Relaxed surfaces of LiGeIr2 (Fm-3m)

Miller indices refer to the conventional cell with roughly a = 6.0 Å. A slab's termination, or an adsorbate's site, needn't be the most stable one. Unless it was free, the lattice is the bulk crystal's, which may come from another functional.

A (110) slab (7 Ge, 14 Ir and 7 Li atoms), relaxed in r2SCAN:
28
Lattice="4.1631 0 0 0 5.8875 0 0 0 26.8093" pbc="T T F"
Li 0 0 6.457
Ge 0 2.944 7.148
Ir 2.082 1.503 7.295
Ir 2.082 4.384 7.295
Ir 0 1.457 9.244
Ir 0 4.431 9.244
Ge 2.082 0 9.272
Li 2.082 2.944 9.303
Li 0 0 11.333
Ir 2.082 1.469 11.334
Ge 0 2.944 11.298
Ir 2.082 4.419 11.334
Ge 2.082 0 13.405
Ir 0 1.476 13.405
Li 2.082 2.944 13.405
Ir 0 4.411 13.405
Li 0 0 15.476
Ir 2.082 1.469 15.476
Ge 0 2.944 15.511
Ir 2.082 4.419 15.476
Ge 2.082 0 17.537
Li 2.082 2.944 17.506
Ir 0 1.457 17.565
Ir 0 4.431 17.565
Ir 2.082 1.503 19.514
Ir 2.082 4.384 19.514
Ge 0 2.944 19.662
Li 0 0 20.352

A (310) slab (11 Ge, 22 Ir and 11 Li atoms), relaxed in r2SCAN:
44
Lattice="5.8875 0 0 0 9.3089 0 0 0 23.6289" pbc="T T F"
Li 0 3.723 6.816
Ge 2.944 3.503 7.36
Ir 1.52 8.534 7.404
Ir 4.368 8.534 7.404
Li 2.944 6.366 7.536
Ge 0 6.644 8.042
Ir 1.4 1.808 8.137
Ir 4.488 1.808 8.137
Ir 1.43 4.706 8.891
Ir 4.457 4.706 8.891
Ge 2.944 0.055 9.196
Li 0 9.28 9.192
Ge 0 2.839 9.934
Li 2.944 2.819 9.914
Ir 1.491 7.406 9.955
Ir 4.396 7.406 9.955
Li 0 5.55 10.817
Ge 2.944 5.52 10.787
Ir 1.469 0.97 10.978
Ir 4.418 0.97 10.978
Ir 1.468 3.724 11.814
Ir 4.419 3.724 11.814
Ge 0 8.378 11.814
Li 2.944 8.378 11.814
Ir 1.469 6.477 12.651
Ir 4.418 6.477 12.651
Li 0 1.897 12.812
Ge 2.944 1.927 12.842
Ir 1.491 0.042 13.674
Ir 4.396 0.042 13.674
Ge 0 4.608 13.695
Li 2.944 4.628 13.715
Ge 2.944 7.392 14.433
Li 0 7.476 14.437
Ir 1.43 2.741 14.738
Ir 4.457 2.741 14.738
Ir 1.4 5.639 15.492
Ir 4.488 5.639 15.492
Ge 0 0.804 15.587
Li 2.944 1.081 16.093
Ir 1.52 8.222 16.224
Ir 4.368 8.222 16.224
Ge 2.944 3.944 16.269
Li 0 3.725 16.813

A (531) slab (22 Ge, 44 Ir and 22 Li atoms), relaxed in r2SCAN:
88
Lattice="7.2107 0 0 2.4036 14.2197 0 0 0 25.2669" pbc="T T F"
Li 7.262 10.986 7.119
Li 5.76 3.682 7.286
Ge 2.534 9.581 7.355
Ir 4.785 10.31 7.67
Li 0.102 0.326 7.821
Ir 3.081 3.074 7.754
Li 8.399 7.218 8.01
Ir 1.106 4.601 8.147
Ir 2.382 11.906 8.126
Ge 3.619 5.524 8.171
Ge 4.843 12.709 8.159
Ir 6.036 6.171 8.489
Ir 7.283 13.338 8.506
Ir 3.611 7.909 8.841
Ir 2.566 0.864 8.867
Ge 5.998 8.657 9.049
Ge 4.926 1.564 9.099
Ir 7.198 2.461 9.373
Ir 8.328 9.544 9.373
Li 3.568 10.365 9.754
Li 2.34 3.271 9.91
Ir 4.761 3.998 9.867
Ir 6.031 11.158 9.941
Ge 7.15 4.866 10.273
Ge 8.4 11.976 10.26
Ir 2.378 5.741 10.377
Ir 3.65 12.841 10.41
Li 4.805 6.473 10.631
Li 6.058 13.592 10.658
Ir 7.218 7.343 10.849
Ir 6.07 0.214 10.889
Ge 1.249 1.035 11.036
Ge 2.418 8.156 11.065
Ir 3.645 1.81 11.424
Ir 4.835 8.935 11.379
Li 6.005 2.653 11.599
Li 7.204 9.767 11.658
Ir 2.41 10.56 11.939
Ir 1.173 3.45 11.986
Ge 3.564 4.289 12.11
Ge 4.816 11.394 12.136
Ir 5.969 5.059 12.402
Ir 7.235 12.178 12.448
Li 1.166 5.9 12.618
Li 2.44 12.992 12.649
Ir 3.581 6.714 12.819
Ir 4.848 13.833 12.865
Ge 6 7.497 13.131
Ge 4.848 0.384 13.157
Ir 7.24 1.222 13.281
Ir 8.406 8.332 13.328
Li 3.612 9.124 13.609
Li 2.407 2.019 13.668
Ir 4.768 2.862 13.842
Ir 5.981 9.957 13.888
Ge 7.164 3.637 14.231
Ge 8.398 10.736 14.202
Ir 2.342 4.458 14.378
Ir 3.598 11.549 14.418
Li 4.758 5.299 14.609
Li 6.011 12.419 14.636
Ir 7.166 6.05 14.857
Ir 8.438 13.151 14.89
Ge 2.416 6.916 15.006
Ge 3.666 14.025 14.994
Ir 4.786 7.734 15.326
Ir 3.652 0.674 15.4
Li 6.072 1.401 15.357
Li 7.248 8.527 15.512
Ir 1.214 2.211 15.894
Ir 2.488 9.348 15.894
Ge 3.486 3.109 16.168
Ge 4.818 10.234 16.218
Ir 5.846 3.808 16.4
Ir 7.205 10.983 16.426
Ir 3.533 5.553 16.761
Ir 4.78 12.721 16.777
Ir 0.096 0.071 17.119
Ge 5.973 6.183 17.108
Ir 1.223 6.985 17.14
Ge 7.197 13.368 17.096
Li 2.417 11.674 17.256
Li 1.1 4.346 17.446
Ir 5.331 1.598 17.513
Ir 6.031 8.582 17.597
Ge 8.282 9.311 17.912
Li 2.653 0.99 17.981
Li 3.554 7.906 18.148

A (100) slab (10 Ge, 20 Ir and 10 Li atoms), relaxed in r2SCAN:
40
Lattice="5.8875 0 0 0 5.8875 0 0 0 29.0387" pbc="T T F"
Li 0 0 6.979
Ge 2.944 0 7.52
Ir 1.436 1.566 8.679
Ir 4.451 1.566 8.679
Ir 1.436 4.321 8.679
Ir 4.451 4.321 8.679
Ge 0 0 10.03
Li 2.944 0 10.072
Li 0 2.944 10.222
Ge 2.944 2.944 10.158
Ir 1.471 1.447 11.606
Ir 4.416 1.447 11.606
Ir 1.471 4.44 11.606
Ir 4.416 4.44 11.606
Ge 0 2.944 13.041
Li 2.944 2.944 13.045
Li 0 0 13.07
Ge 2.944 0 13.069
Ir 1.469 1.472 14.519
Ir 4.419 1.472 14.519
Ir 1.469 4.416 14.519
Ir 4.419 4.416 14.519
Ge 0 0 15.997
Li 2.944 0 15.994
Li 0 2.944 15.969
Ge 2.944 2.944 15.97
Ir 1.471 1.497 17.432
Ir 4.416 1.497 17.432
Ir 1.471 4.391 17.432
Ir 4.416 4.391 17.432
Li 0 0 18.816
Ge 2.944 0 18.881
Ge 0 2.944 19.009
Li 2.944 2.944 18.967
Ir 1.436 1.378 20.36
Ir 4.451 1.378 20.36
Ir 1.436 4.51 20.36
Ir 4.451 4.51 20.36
Ge 2.944 2.944 21.519
Li 0 2.944 22.06

A (331) slab (16 Ge, 32 Ir and 16 Li atoms), relaxed in r2SCAN:
64
Lattice="8.3262 0 0 2.0815 9.0732 0 0 0 25.1255" pbc="T T F"
Li 8.327 0.041 6.953
Ir 4.169 7.466 7.689
Ir 8.319 7.463 7.687
Li 2.084 3.129 7.772
Li 6.242 3.157 7.81
Ge 2.08 6.131 7.847
Ge 6.245 6.098 7.85
Ir 4.147 4.742 8.337
Ir 8.342 4.734 8.339
Ir 4.162 1.926 8.97
Ir 8.326 1.93 8.951
Ge 2.081 0.482 9.103
Ge 6.245 0.479 9.102
Ir 2.082 8.156 9.502
Ir 6.243 8.168 9.474
Li 4.166 6.693 9.939
Li 8.323 6.694 9.94
Ir 2.082 5.239 10.241
Ir 6.245 5.23 10.233
Ge 4.162 3.805 10.588
Ge 8.328 3.814 10.598
Ir 2.081 2.377 10.884
Ir 6.246 2.378 10.881
Li 4.164 0.934 11.246
Li 8.327 0.935 11.244
Ir 4.161 8.626 11.533
Ir 8.329 8.626 11.532
Ge 6.244 7.188 11.843
Ge 2.083 7.181 11.863
Ir 4.166 5.733 12.225
Ir 8.325 5.739 12.229
Li 2.08 4.298 12.564
Li 6.246 4.298 12.562
Ir 4.16 2.862 12.901
Ir 8.327 2.856 12.897
Ge 2.082 1.408 13.283
Ge 6.243 1.415 13.262
Ir 2.079 9.043 13.594
Ir 6.247 9.043 13.592
Li 4.163 7.661 13.879
Li 8.326 7.661 13.881
Ir 2.08 6.217 14.245
Ir 6.245 6.219 14.241
Ge 4.164 4.791 14.538
Ge 8.324 4.781 14.527
Ir 2.081 3.366 14.893
Ir 6.244 3.357 14.885
Li 4.16 1.903 15.186
Li 8.329 1.902 15.185
Ir 6.244 0.44 15.623
Ir 2.083 0.427 15.652
Ge 2.081 8.117 16.024
Ge 6.246 8.114 16.023
Ir 4.164 6.67 16.156
Ir 8.326 6.665 16.174
Ir 4.179 3.853 16.789
Ir 8.31 3.861 16.786
Ge 2.081 2.498 17.276
Ge 6.246 2.465 17.278
Li 2.084 5.439 17.316
Ir 4.157 1.129 17.437
Ir 8.334 1.133 17.439
Li 6.242 5.466 17.353
Li 8.325 8.555 18.173

A (210) slab (16 Ge, 32 Ir and 16 Li atoms), relaxed in r2SCAN:
64
Lattice="5.8875 0 0 0 13.1648 0 0 0 24.8519" pbc="T T F"
Li 0 0.06 6.834
Ge 2.944 12.882 7.337
Li 0 8.784 7.638
Li 2.944 2.69 7.994
Ir 1.383 11.131 7.985
Ir 4.504 11.131 7.985
Ir 1.33 4.799 8.083
Ir 4.558 4.799 8.083
Ge 2.944 9.2 8.432
Ge 0 2.681 8.508
Ir 1.45 0.708 9.061
Ir 4.438 0.708 9.061
Ir 1.552 7.206 9.136
Ir 4.335 7.206 9.136
Li 2.944 11.872 9.844
Ge 2.944 5.24 9.911
Ge 0 11.886 9.88
Li 0 5.31 10.003
Ir 1.471 9.838 10.434
Ir 4.416 9.838 10.434
Ir 1.486 3.271 10.464
Ir 4.402 3.271 10.464
Ge 2.944 1.289 11.045
Ge 0 7.871 10.991
Li 0 1.305 11.082
Li 2.944 7.889 11.084
Ir 1.485 5.94 11.85
Ir 4.403 5.94 11.85
Ir 1.47 12.515 11.803
Ir 4.418 12.515 11.803
Li 0 10.525 12.395
Ge 2.944 10.522 12.397
Ge 0 3.96 12.455
Li 2.944 3.956 12.457
Ir 1.474 1.966 13.049
Ir 4.414 1.966 13.049
Ir 1.459 8.541 13.002
Ir 4.428 8.541 13.002
Ge 0 0.028 13.807
Li 2.944 0.012 13.77
Li 0 6.593 13.768
Ge 2.944 6.61 13.861
Ir 1.472 4.644 14.418
Ir 4.415 4.644 14.418
Ir 1.458 11.21 14.388
Ir 4.429 11.21 14.388
Li 2.944 9.172 14.848
Ge 0 9.241 14.941
Li 0 2.609 15.008
Ge 2.944 2.596 14.972
Ir 1.391 7.276 15.716
Ir 4.496 7.276 15.716
Ir 1.494 0.609 15.791
Ir 4.394 0.609 15.791
Ge 2.944 11.8 16.344
Ge 0 5.281 16.42
Ir 1.614 9.682 16.769
Ir 4.273 9.682 16.769
Ir 1.56 3.35 16.867
Ir 4.327 3.35 16.867
Li 0 11.791 16.858
Li 2.944 5.697 17.214
Ge 0 1.599 17.514
Li 2.944 1.257 18.018

A (311) slab (14 Ge, 28 Ir and 14 Li atoms), relaxed in r2SCAN:
56
Lattice="7.2107 0 0 2.4036 7.9717 0 0 0 26.746" pbc="T T F"
Ge 2.242 3.66 7.401
Li 4.705 5.213 7.57
Li 3.753 1.017 7.66
Ir 7.209 4.363 7.825
Ir 6.456 0.212 7.897
Ir 1.174 1.746 8.565
Ir 2.354 5.858 8.584
Ge 5.992 2.551 8.927
Ge 7.081 6.55 8.926
Ir 3.64 3.261 9.341
Ir 4.747 7.277 9.357
Li 1.213 3.964 9.88
Li 2.422 7.965 10.053
Ir 4.796 0.736 10.203
Ir 5.954 4.72 10.269
Ge 2.426 1.455 10.705
Ge 3.608 5.439 10.71
Ir 7.195 2.191 11.195
Ir 8.382 6.152 11.181
Li 4.797 2.891 11.608
Li 5.989 6.902 11.562
Ir 2.393 3.629 12.053
Ir 3.612 7.609 12.11
Ge 5.98 0.366 12.465
Ge 7.162 4.365 12.461
Ir 3.598 1.093 12.916
Ir 4.788 5.075 12.939
Li 1.202 1.812 13.373
Li 2.404 5.798 13.373
Ir 6.016 2.53 13.83
Ir 7.229 6.52 13.807
Ge 3.634 3.257 14.281
Ge 4.856 7.23 14.285
Ir 8.406 3.986 14.636
Ir 2.414 7.967 14.693
Li 4.817 0.732 15.138
Li 6.029 4.693 15.184
Ir 2.42 1.432 15.551
Ir 3.636 5.443 15.565
Ge 7.188 2.168 16.041
Ge 8.41 6.156 16.036
Ir 4.818 2.887 16.543
Ir 6.064 6.876 16.478
Li 2.385 3.63 16.693
Li 3.594 7.632 16.866
Ir 5.974 0.363 17.405
Ir 7.27 4.318 17.389
Ge 3.622 1.073 17.819
Ge 4.937 5.045 17.82
Ir 1.229 1.877 18.181
Ir 2.453 5.737 18.162
Ir 3.158 3.412 18.849
Ir 4.809 7.232 18.921
Li 5.861 2.606 19.086
Li 7.312 6.382 19.176
Ge 2.565 7.935 19.345

A (210) slab (8 Ge, 16 Ir and 8 Li atoms), relaxed in r2SCAN with the first 12 atoms held:
32
Lattice="5.8875 0 0 -2.9437 6.5824 0 0 0 24.1936" pbc="T T F"
Li 0 5.266 10.451
Ge 2.944 5.266 10.451
Ir -1.472 3.291 11.109
Ir 1.472 3.291 11.109
Li 0 1.316 11.768
Ge 2.944 1.316 11.768
Ir -1.472 5.924 12.426
Ir 1.472 5.924 12.426
Ge 0 3.949 13.084
Li 2.944 3.949 13.084
Ir 1.472 1.975 13.742
Ir 4.416 1.975 13.742
Li 2.944 6.523 7.308
Ir 1.623 2.074 7.412
Ir 4.264 2.074 7.412
Ge 0 6.489 7.852
Ir -1.466 4.566 8.495
Ir 1.466 4.566 8.495
Ge 0 2.624 9.174
Li 2.944 2.629 9.297
Ir 1.456 0.625 9.78
Ir 4.431 0.625 9.78
Ge 2.944 6.521 14.339
Li 0 6.532 14.368
Ir -1.495 4.523 15.105
Ir 1.495 4.523 15.105
Ge 2.944 2.558 15.737
Ir 1.394 0.662 16.219
Ir 4.493 0.662 16.219
Li 0 2.834 16.542
Ge 0 5.5 16.854
Li 2.944 5.163 17.328
